Relaxed structures: amorphous Al0.7Pr0.3O1.5 on GaN

The learned potential PET-MAD made the insulator by melting and quenching. DFT then relaxed each cell, the stacks only partly.

A periodic stack with two interfaces, and hydrogen caps where the channel is cut (Al32Ga120H18N120O78Pr14), relaxed in r2SCAN:
382
Lattice="9.5674 5.5237 0 -9.5674 5.5237 0 0 0 46.2448" pbc="T T T"
Ga -1.652 2.722 0.032
Ga 3.176 5.508 0.002
Ga 9.51 5.524 0.004
Ga 6.341 5.529 0.112
Ga -3.17 5.557 0.091
Ga -4.763 8.285 0.065
Ga -1.584 8.294 0.147
N -0.006 1.844 0.627
N 3.159 1.855 0.566
N -1.581 4.58 0.631
N 1.561 4.588 0.607
N -4.822 4.652 0.611
N 0.013 7.322 0.627
N 3.188 7.371 0.609
N 1.569 10.14 0.597
N 4.761 4.585 0.711
N 7.953 4.625 0.722
N -3.194 7.384 0.736
N 6.289 7.382 0.655
Ga 0.001 1.843 2.583
Ga 3.182 1.842 2.573
Ga -7.977 4.604 2.571
Ga -4.792 4.606 2.576
Ga -1.582 4.602 2.58
Ga 1.586 4.602 2.565
Ga 4.779 4.602 2.623
Ga 7.972 4.61 2.635
Ga 0.01 7.349 2.586
Ga -3.192 7.369 2.643
Ga 3.196 7.366 2.566
Ga 6.359 7.372 2.598
N 0 0 3.237
N -4.784 2.762 3.237
N -1.595 2.762 3.237
N 1.595 2.762 3.237
N 4.784 2.762 3.237
N -6.378 5.524 3.237
N -3.189 5.524 3.237
N 0 5.524 3.237
N 3.189 5.524 3.237
N 6.378 5.524 3.237
N -1.595 8.286 3.237
N 1.595 8.286 3.237
Ga 0 0 5.194
Ga -4.784 2.762 5.194
Ga -1.595 2.762 5.194
Ga 1.595 2.762 5.194
Ga 4.784 2.762 5.194
Ga -6.378 5.524 5.194
Ga -3.189 5.524 5.194
Ga 0 5.524 5.194
Ga 3.189 5.524 5.194
Ga 6.378 5.524 5.194
Ga -1.595 8.286 5.194
Ga 1.595 8.286 5.194
N -3.189 1.841 5.835
N 0 1.841 5.835
N 3.189 1.841 5.835
N -7.973 4.603 5.835
N -4.784 4.603 5.835
N -1.595 4.603 5.835
N 1.595 4.603 5.835
N 4.784 4.603 5.835
N 7.973 4.603 5.835
N -3.189 7.365 5.835
N 0 7.365 5.835
N 3.189 7.365 5.835
Ga -3.189 1.841 7.792
Ga 0 1.841 7.792
Ga 3.189 1.841 7.792
Ga -7.973 4.603 7.792
Ga -4.784 4.603 7.792
Ga -1.595 4.603 7.792
Ga 1.595 4.603 7.792
Ga 4.784 4.603 7.792
Ga 7.973 4.603 7.792
Ga -3.189 7.365 7.792
Ga 0 7.365 7.792
Ga 3.189 7.365 7.792
N 0 0 8.432
N -4.784 2.762 8.432
N -1.595 2.762 8.432
N 1.595 2.762 8.432
N 4.784 2.762 8.432
N -6.378 5.524 8.432
N -3.189 5.524 8.432
N 0 5.524 8.432
N 3.189 5.524 8.432
N 6.378 5.524 8.432
N -1.595 8.286 8.432
N 1.595 8.286 8.432
Ga 0 0 10.389
Ga -4.784 2.762 10.389
Ga -1.595 2.762 10.389
Ga 1.595 2.762 10.389
Ga 4.784 2.762 10.389
Ga -6.378 5.524 10.389
Ga -3.189 5.524 10.389
Ga 0 5.524 10.389
Ga 3.189 5.524 10.389
Ga 6.378 5.524 10.389
Ga -1.595 8.286 10.389
Ga 1.595 8.286 10.389
N -3.189 1.841 11.029
N 0 1.841 11.029
N 3.189 1.841 11.029
N -7.973 4.603 11.029
N -4.784 4.603 11.029
N -1.595 4.603 11.029
N 1.595 4.603 11.029
N 4.784 4.603 11.029
N 7.973 4.603 11.029
N -3.189 7.365 11.029
N 0 7.365 11.029
N 3.189 7.365 11.029
H -3.189 1.841 12.049
H 0 1.841 12.049
H 3.189 1.841 12.049
H -7.973 4.603 12.049
H -1.595 4.603 12.049
H 4.784 4.603 12.049
H -3.189 7.365 12.049
H 0 7.365 12.049
H 3.189 7.365 12.049
H -3.189 1.841 16.009
H 0 1.841 16.009
H 3.189 1.841 16.009
H -7.973 4.603 16.009
H -1.595 4.603 16.009
H 4.784 4.603 16.009
H -3.189 7.365 16.009
H 0 7.365 16.009
H 3.189 7.365 16.009
N -3.189 1.841 17.029
N 0 1.841 17.029
N 3.189 1.841 17.029
N -7.973 4.603 17.029
N -4.784 4.603 17.029
N -1.595 4.603 17.029
N 1.595 4.603 17.029
N 4.784 4.603 17.029
N 7.973 4.603 17.029
N -3.189 7.365 17.029
N 0 7.365 17.029
N 3.189 7.365 17.029
Ga 0 0 17.669
Ga -4.784 2.762 17.669
Ga -1.595 2.762 17.669
Ga 1.595 2.762 17.669
Ga 4.784 2.762 17.669
Ga -6.378 5.524 17.669
Ga -3.189 5.524 17.669
Ga 0 5.524 17.669
Ga 3.189 5.524 17.669
Ga 6.378 5.524 17.669
Ga -1.595 8.286 17.669
Ga 1.595 8.286 17.669
N 0 0 19.626
N -4.784 2.762 19.626
N -1.595 2.762 19.626
N 1.595 2.762 19.626
N 4.784 2.762 19.626
N -6.378 5.524 19.626
N -3.189 5.524 19.626
N 0 5.524 19.626
N 3.189 5.524 19.626
N 6.378 5.524 19.626
N -1.595 8.286 19.626
N 1.595 8.286 19.626
Ga -3.189 1.841 20.266
Ga 0 1.841 20.266
Ga 3.189 1.841 20.266
Ga -7.973 4.603 20.266
Ga -4.784 4.603 20.266
Ga -1.595 4.603 20.266
Ga 1.595 4.603 20.266
Ga 4.784 4.603 20.266
Ga 7.973 4.603 20.266
Ga -3.189 7.365 20.266
Ga 0 7.365 20.266
Ga 3.189 7.365 20.266
N -3.189 1.841 22.223
N 0 1.841 22.223
N 3.189 1.841 22.223
N -7.973 4.603 22.223
N -4.784 4.603 22.223
N -1.595 4.603 22.223
N 1.595 4.603 22.223
N 4.784 4.603 22.223
N 7.973 4.603 22.223
N -3.189 7.365 22.223
N 0 7.365 22.223
N 3.189 7.365 22.223
Ga 0 0 22.863
Ga -4.784 2.762 22.863
Ga -1.595 2.762 22.863
Ga 1.595 2.762 22.863
Ga 4.784 2.762 22.863
Ga -6.378 5.524 22.863
Ga -3.189 5.524 22.863
Ga 0 5.524 22.863
Ga 3.189 5.524 22.863
Ga 6.378 5.524 22.863
Ga -1.595 8.286 22.863
Ga 1.595 8.286 22.863
N 0 0 24.82
N -4.784 2.762 24.82
N -1.595 2.762 24.82
N 1.595 2.762 24.82
N 4.784 2.762 24.82
N -6.378 5.524 24.82
N -3.189 5.524 24.82
N 0 5.524 24.82
N 3.189 5.524 24.82
N 6.378 5.524 24.82
N -1.595 8.286 24.82
N 1.595 8.286 24.82
Ga 0.012 1.829 25.444
Ga -1.609 4.616 25.436
Ga 1.598 4.604 25.439
Ga 6.369 7.359 25.429
Ga 3.191 1.843 25.503
Ga -4.773 4.6 25.485
Ga 4.793 4.597 25.456
Ga -3.189 7.361 25.475
Ga 0.006 7.381 25.464
Ga 3.188 7.377 25.489
Ga -1.585 10.127 25.481
Ga 1.593 10.119 25.49
N 0.032 1.826 27.378
N -4.746 4.574 27.43
N -1.621 4.619 27.366
N 1.613 4.632 27.373
N 4.833 4.587 27.409
N 6.388 7.336 27.364
N -3.188 7.359 27.411
N 0.017 7.4 27.408
N -1.56 10.126 27.444
N 1.609 10.106 27.429
N 3.191 1.858 27.522
N 3.214 7.379 27.455
Ga -1.584 2.756 27.843
Ga -0.019 5.556 27.927
Ga 3.226 5.519 27.988
Ga 6.428 5.52 28.019
Ga -4.733 2.741 28.087
Ga 1.562 2.82 28.053
Ga -9.527 5.522 28.125
Ga -6.346 5.47 28.068
Ga -4.743 8.281 28.088
Ga -1.59 8.271 28.061
Ga -3.192 5.524 28.156
Ga 1.608 8.287 28.161
O -1.611 2.75 29.707
O -0.118 5.396 29.738
O 3.425 5.338 29.81
O -4.406 2.591 29.93
O 1.198 3.008 29.898
O -6.321 5.3 29.87
O -9.457 5.499 29.949
O -1.724 8.202 29.898
O 5.115 2.991 30.009
O 6.332 5.672 29.953
O -3.318 5.775 29.955
O 1.596 8.105 30.009
Al -0.349 3.79 30.359
Al 4.898 4.715 30.516
Al -2.903 1.855 30.556
Al -3.113 7.354 30.638
Pr 1.898 1.113 31.13
Pr 1.613 6.143 31.166
Pr -5.739 3.754 31.463
Pr -0.365 9.326 31.451
O -0.437 4.11 32.073
O -2.415 2.091 32.183
O 4.647 4.844 32.23
O 1.726 9.91 32.343
O -2.897 7.439 32.398
O 0.113 7.231 32.588
O -5.943 6.628 32.717
O 3.089 7.207 32.753
O 0.322 1.434 32.891
Al -0.967 2.641 32.987
Al 4.162 6.004 33.49
Pr -1.396 5.839 33.635
Pr 4.934 2.951 33.729
O -4.775 4.199 33.717
Al -5.754 5.61 34.112
O -0.408 10.038 34.093
Al 0.627 0.393 34.218
Pr 1.438 8.318 34.276
O 5.355 6.838 34.397
O -0.825 3.303 34.583
O 3.389 4.882 34.642
O -7.359 5.24 34.822
Al -4.575 2.922 34.939
O 6.372 4.244 34.899
O 0.829 6.126 35.207
O -4.948 6.656 35.239
Al -1.561 9.432 35.298
O -1.011 7.795 35.361
O 3.407 8.397 35.666
O 0.526 1.163 35.869
Al 2.208 5.249 35.886
Al 0.019 2.915 36.093
O -1.798 5.352 36.095
O -3.562 2.874 36.352
Al -0.501 6.454 36.39
Al -7.812 5.509 36.549
Pr 6.105 5.939 36.557
O 1.364 3.936 36.679
O 8.102 4.703 36.862
Al -4.996 6.667 36.989
Al -2.636 4.165 37.12
O 1.523 9.358 37.133
O 2.77 6.36 37.246
Al 2.934 8.177 37.327
O -1.19 2.945 37.361
O -4.158 5.23 37.549
O -6.698 6.379 37.524
O -4.571 8.24 37.514
O -0.044 6.781 38.016
Pr -0.408 9.069 38.541
O 5.45 5.251 38.729
O 3.765 8.755 38.857
Al 4.952 3.594 38.958
Pr 1.488 5.308 39.042
Al -1.189 2.931 39.133
O -2.675 3.974 39.051
Al -4.423 4.446 39.127
O 0.491 3.26 39.499
Pr 2.063 1.488 39.639
O -8.919 5.293 39.682
O 3.341 3.709 39.77
O -1.571 1.497 40.009
O -5.247 5.662 40.135
O -3.747 8.126 40.216
O -1.722 9.923 40.312
O 2.596 6.826 40.548
Al 3.479 8.342 40.644
Pr 5.938 6.182 40.767
Al 8.954 5.768 40.866
O -4.373 2.901 41.116
O -0.637 7.528 41.072
Al -2.156 8.403 41.085
Al -4.632 6.897 41.167
Al 3.2 3.917 41.522
O 3.333 2.072 41.933
O 1.667 4.584 42.002
O 2.632 9.066 42.011
O 0.724 0.997 42.124
O 4.575 4.736 42.141
O -3.41 6.422 42.265
O 7.823 5.908 42.38
O -0.777 3.244 42.494
Pr 1.121 7.045 42.474
O -2.709 8.926 42.63
Pr -3.008 4.041 42.974
Al 2.137 1.307 43.147
Al -0.772 1.58 43.338
Al 0.602 3.993 43.267
Al -6.548 3.817 43.686
Al 7.731 4.564 43.724
Al -3.033 7.46 43.748
Al 4.793 4.502 43.864
O 1.384 2.596 44.212
O -6.705 5.566 44.196
O -4.962 3.293 44.317
O 0.208 5.388 44.257
O 9.107 5.577 44.441
O -4.553 8.303 44.435
O 1.746 8.362 44.403
O -1.877 2.47 44.498
O 3.347 5.218 44.481
O 6.263 5.249 44.519
O -2.935 5.839 44.565
O -1.614 8.404 44.578
Ga -0.015 5.503 46.116
Ga -4.824 2.812 46.15
Ga 1.558 2.772 46.194
Ga -6.42 5.554 46.188
Ga 1.575 8.269 46.229

A periodic stack with two interfaces, and hydrogen caps where the channel is cut (Al32Ga120H18N120O78Pr14), relaxed in r2SCAN:
382
Lattice="9.5674 5.5237 0 -9.5674 5.5237 0 0 0 46.088" pbc="T T T"
Ga 1.632 8.249 0.02
Ga 1.68 2.755 0.149
Ga 0.027 5.476 0.07
Ga -4.718 8.237 0.061
Ga -1.547 8.251 0.062
Ga 3.191 5.488 0.292
N -3.148 1.837 0.626
N 0.038 1.826 0.601
N -4.761 4.572 0.551
N 4.841 4.598 0.556
N -3.144 7.303 0.64
N -1.598 10.099 0.625
N 1.621 10.091 0.614
N -1.588 4.612 0.666
N -6.298 7.321 0.717
N 0.047 7.346 0.674
N 3.201 7.334 0.702
N 1.61 4.593 0.764
Ga -4.778 4.605 2.545
Ga -3.181 1.841 2.569
Ga -0.006 1.835 2.568
Ga -7.972 4.604 2.57
Ga -1.603 4.605 2.593
Ga 4.812 4.598 2.597
Ga 7.973 4.604 2.571
Ga -3.178 7.345 2.591
Ga -6.365 7.352 2.628
Ga 0.008 7.365 2.607
Ga 3.188 7.379 2.642
Ga 1.583 4.601 2.679
N 0 0 3.237
N -4.784 2.762 3.237
N -1.595 2.762 3.237
N 1.595 2.762 3.237
N 4.784 2.762 3.237
N -6.378 5.524 3.237
N -3.189 5.524 3.237
N 0 5.524 3.237
N 3.189 5.524 3.237
N 6.378 5.524 3.237
N -1.595 8.286 3.237
N 1.595 8.286 3.237
Ga 0 0 5.194
Ga -4.784 2.762 5.194
Ga -1.595 2.762 5.194
Ga 1.595 2.762 5.194
Ga 4.784 2.762 5.194
Ga -6.378 5.524 5.194
Ga -3.189 5.524 5.194
Ga 0 5.524 5.194
Ga 3.189 5.524 5.194
Ga 6.378 5.524 5.194
Ga -1.595 8.286 5.194
Ga 1.595 8.286 5.194
N -3.189 1.841 5.835
N 0 1.841 5.835
N 3.189 1.841 5.835
N -7.973 4.603 5.835
N -4.784 4.603 5.835
N -1.595 4.603 5.835
N 1.595 4.603 5.835
N 4.784 4.603 5.835
N 7.973 4.603 5.835
N -3.189 7.365 5.835
N 0 7.365 5.835
N 3.189 7.365 5.835
Ga -3.189 1.841 7.792
Ga 0 1.841 7.792
Ga 3.189 1.841 7.792
Ga -7.973 4.603 7.792
Ga -4.784 4.603 7.792
Ga -1.595 4.603 7.792
Ga 1.595 4.603 7.792
Ga 4.784 4.603 7.792
Ga 7.973 4.603 7.792
Ga -3.189 7.365 7.792
Ga 0 7.365 7.792
Ga 3.189 7.365 7.792
N 0 0 8.432
N -4.784 2.762 8.432
N -1.595 2.762 8.432
N 1.595 2.762 8.432
N 4.784 2.762 8.432
N -6.378 5.524 8.432
N -3.189 5.524 8.432
N 0 5.524 8.432
N 3.189 5.524 8.432
N 6.378 5.524 8.432
N -1.595 8.286 8.432
N 1.595 8.286 8.432
Ga 0 0 10.389
Ga -4.784 2.762 10.389
Ga -1.595 2.762 10.389
Ga 1.595 2.762 10.389
Ga 4.784 2.762 10.389
Ga -6.378 5.524 10.389
Ga -3.189 5.524 10.389
Ga 0 5.524 10.389
Ga 3.189 5.524 10.389
Ga 6.378 5.524 10.389
Ga -1.595 8.286 10.389
Ga 1.595 8.286 10.389
N -3.189 1.841 11.029
N 0 1.841 11.029
N 3.189 1.841 11.029
N -7.973 4.603 11.029
N -4.784 4.603 11.029
N -1.595 4.603 11.029
N 1.595 4.603 11.029
N 4.784 4.603 11.029
N 7.973 4.603 11.029
N -3.189 7.365 11.029
N 0 7.365 11.029
N 3.189 7.365 11.029
H -3.189 1.841 12.049
H 0 1.841 12.049
H 3.189 1.841 12.049
H -7.973 4.603 12.049
H -1.595 4.603 12.049
H 4.784 4.603 12.049
H -3.189 7.365 12.049
H 0 7.365 12.049
H 3.189 7.365 12.049
H -3.189 1.841 16.009
H 0 1.841 16.009
H 3.189 1.841 16.009
H -7.973 4.603 16.009
H -1.595 4.603 16.009
H 4.784 4.603 16.009
H -3.189 7.365 16.009
H 0 7.365 16.009
H 3.189 7.365 16.009
N -3.189 1.841 17.029
N 0 1.841 17.029
N 3.189 1.841 17.029
N -7.973 4.603 17.029
N -4.784 4.603 17.029
N -1.595 4.603 17.029
N 1.595 4.603 17.029
N 4.784 4.603 17.029
N 7.973 4.603 17.029
N -3.189 7.365 17.029
N 0 7.365 17.029
N 3.189 7.365 17.029
Ga 0 0 17.669
Ga -4.784 2.762 17.669
Ga -1.595 2.762 17.669
Ga 1.595 2.762 17.669
Ga 4.784 2.762 17.669
Ga -6.378 5.524 17.669
Ga -3.189 5.524 17.669
Ga 0 5.524 17.669
Ga 3.189 5.524 17.669
Ga 6.378 5.524 17.669
Ga -1.595 8.286 17.669
Ga 1.595 8.286 17.669
N 0 0 19.626
N -4.784 2.762 19.626
N -1.595 2.762 19.626
N 1.595 2.762 19.626
N 4.784 2.762 19.626
N -6.378 5.524 19.626
N -3.189 5.524 19.626
N 0 5.524 19.626
N 3.189 5.524 19.626
N 6.378 5.524 19.626
N -1.595 8.286 19.626
N 1.595 8.286 19.626
Ga -3.189 1.841 20.266
Ga 0 1.841 20.266
Ga 3.189 1.841 20.266
Ga -7.973 4.603 20.266
Ga -4.784 4.603 20.266
Ga -1.595 4.603 20.266
Ga 1.595 4.603 20.266
Ga 4.784 4.603 20.266
Ga 7.973 4.603 20.266
Ga -3.189 7.365 20.266
Ga 0 7.365 20.266
Ga 3.189 7.365 20.266
N -3.189 1.841 22.223
N 0 1.841 22.223
N 3.189 1.841 22.223
N -7.973 4.603 22.223
N -4.784 4.603 22.223
N -1.595 4.603 22.223
N 1.595 4.603 22.223
N 4.784 4.603 22.223
N 7.973 4.603 22.223
N -3.189 7.365 22.223
N 0 7.365 22.223
N 3.189 7.365 22.223
Ga 0 0 22.863
Ga -4.784 2.762 22.863
Ga -1.595 2.762 22.863
Ga 1.595 2.762 22.863
Ga 4.784 2.762 22.863
Ga -6.378 5.524 22.863
Ga -3.189 5.524 22.863
Ga 0 5.524 22.863
Ga 3.189 5.524 22.863
Ga 6.378 5.524 22.863
Ga -1.595 8.286 22.863
Ga 1.595 8.286 22.863
N 0 0 24.82
N -4.784 2.762 24.82
N -1.595 2.762 24.82
N 1.595 2.762 24.82
N 4.784 2.762 24.82
N -6.378 5.524 24.82
N -3.189 5.524 24.82
N 0 5.524 24.82
N 3.189 5.524 24.82
N 6.378 5.524 24.82
N -1.595 8.286 24.82
N 1.595 8.286 24.82
Ga 4.774 4.617 25.432
Ga 7.969 4.601 25.436
Ga -6.385 7.356 25.41
Ga -3.179 7.363 25.428
Ga -0.021 1.842 25.474
Ga -3.186 1.865 25.483
Ga -4.782 4.597 25.456
Ga -1.6 4.593 25.495
Ga 1.588 4.626 25.506
Ga -0.001 7.377 25.505
Ga 3.187 7.377 25.511
Ga 1.591 10.119 25.47
N 3.159 1.832 27.332
N -3.198 7.381 27.349
N -3.189 1.901 27.43
N -0.051 1.854 27.432
N -7.99 4.612 27.416
N -4.798 4.607 27.383
N -1.653 4.585 27.45
N 4.747 4.632 27.361
N 7.934 4.626 27.352
N 1.54 4.659 27.508
N -0.047 7.421 27.466
N 3.17 7.404 27.457
Ga 4.761 2.777 27.846
Ga 1.574 2.769 27.928
Ga 6.34 5.568 27.924
Ga -6.383 5.502 27.966
Ga 9.538 5.513 28.01
Ga -3.24 5.561 28.024
Ga -1.669 8.336 28.049
Ga -4.794 2.786 28.133
Ga -0.129 5.58 28.133
Ga 3.194 5.563 28.137
Ga -1.611 2.772 28.204
Ga 1.571 8.315 28.179
O 1.71 2.398 29.75
O 4.558 2.638 29.676
O 6.402 5.701 29.762
O -3.462 5.787 29.843
O -0.22 10.746 29.806
O -4.563 2.956 29.944
O -6.207 5.542 29.861
O 3.434 5.69 29.932
O -0.576 5.787 29.899
O -2.212 8.703 29.854
O 1.525 8.386 29.998
O -1.262 2.791 30.134
Al -6.328 7.249 30.372
Al 7.802 4.832 30.465
Al -4.615 4.542 30.764
Al -3.734 8.505 30.81
Al 0.382 2.702 30.904
Al 4.95 6.056 30.922
Al -2.031 5.813 31.036
Pr 1.315 6.543 31.408
Pr -8.025 4.744 31.525
Al -2.291 2.836 31.703
O -3.007 4.424 31.717
O 5.263 4.389 31.674
O 0.38 1.24 31.84
O 0.956 4.104 31.793
O 6.47 6.804 32.01
O -6.184 7.417 32.053
O -3.137 7.44 32.063
O -5.713 4.451 32.213
O -1.684 9.89 32.22
O -0.925 6.441 32.301
O 3.789 6.498 32.273
Pr 3.186 4.017 32.782
Al -1.265 8.117 32.799
O 0.52 8.507 32.888
O -1.101 3.076 33.007
Al 7.016 5.613 33.234
Al 0.213 1.419 33.573
Al 0.193 4.224 33.616
Al 4.5 7.096 33.749
Al -3.743 7.415 33.732
Al -5.028 4.464 33.834
O 1.471 5.482 33.784
O -4.072 2.993 33.907
O -8.2 5.635 34.017
O -1.333 0.816 34.263
O 1.17 2.775 34.258
O 4.621 3.011 34.443
O 5.54 5.653 34.359
O -4.303 5.945 34.355
O -2.196 8.128 34.383
O 3.091 7.457 34.716
Pr 1.233 9.126 34.988
O -0.788 4.712 35.101
Al 2.206 6.087 35.228
Pr -2.217 2.876 35.289
O -6.163 4.431 35.263
Pr -6.592 6.899 35.391
Al 4.962 4.397 35.545
O 3.308 4.89 35.908
Al -2.145 8.36 36.184
O 0.996 6.732 36.32
Al -0.482 5.685 36.521
O -0.841 9.511 36.466
O -4.171 3.025 36.769
O 5.997 3.694 36.752
Al -5.607 4.048 36.968
O -1.591 6.939 36.984
O -2.121 1.303 37.057
O 2.193 2.347 37.409
Al 8.6 5.519 37.462
O -5.869 5.712 37.481
O -8.749 5.415 37.593
O -0.067 4.694 37.901
Al 5.858 7.212 37.85
O 2.873 8.713 38.072
Pr 2.445 4.55 38.174
Al -7.354 6.307 38.241
Pr 0.559 8.351 38.229
O 4.795 5.879 38.46
O 7.968 5.361 39.102
O -3.64 2.54 39.387
O 1.634 6.544 39.417
Pr 6.056 4.132 39.675
O -1.192 7.922 39.717
O 3.802 3.411 39.773
Pr -0.431 5.536 40.011
O -7.488 6.416 39.991
Pr 3.696 7.62 40.059
Pr -1.757 1.892 40.443
Al 2.51 2.527 40.531
O 1.094 3.629 40.542
Al -1.178 8.226 41.426
O 6.634 5.692 41.658
O -1.423 4.298 41.763
O -2.85 7.879 41.915
O 2.816 8.944 41.894
O -0.073 6.988 42.02
O -0.612 9.758 41.972
O 2.674 2.083 42.22
Pr -8.027 5.307 42.234
O -0.43 1.377 42.304
O -3.442 2.697 42.28
O 3.877 6.454 42.323
Pr 0.527 3.466 42.871
Al 5.583 6.643 42.858
Al 8.139 5.502 42.963
Al -2.548 3.952 43.077
Al 3.156 7.83 43.19
Al -3.029 7.251 43.501
Al 0.11 7.077 43.707
Al 3.354 1.987 43.782
O -3.104 5.49 44.014
O 6.628 5.751 44.127
O -6.569 5.847 44.244
O 1.633 7.908 44.239
O -0.122 10.772 44.245
O -1.521 3.161 44.288
O -1.482 7.758 44.339
O 4.515 7.823 44.333
O -4.542 7.905 44.271
O 0.297 5.476 44.359
O 2.258 3.121 44.553
Ga -1.561 2.78 46.048
Ga -6.376 5.505 46.041
Ga -3.15 5.466 45.976
Ga 6.462 5.562 45.959
Ga 0.018 11.007 46.002
Ga 4.8 8.223 46.07
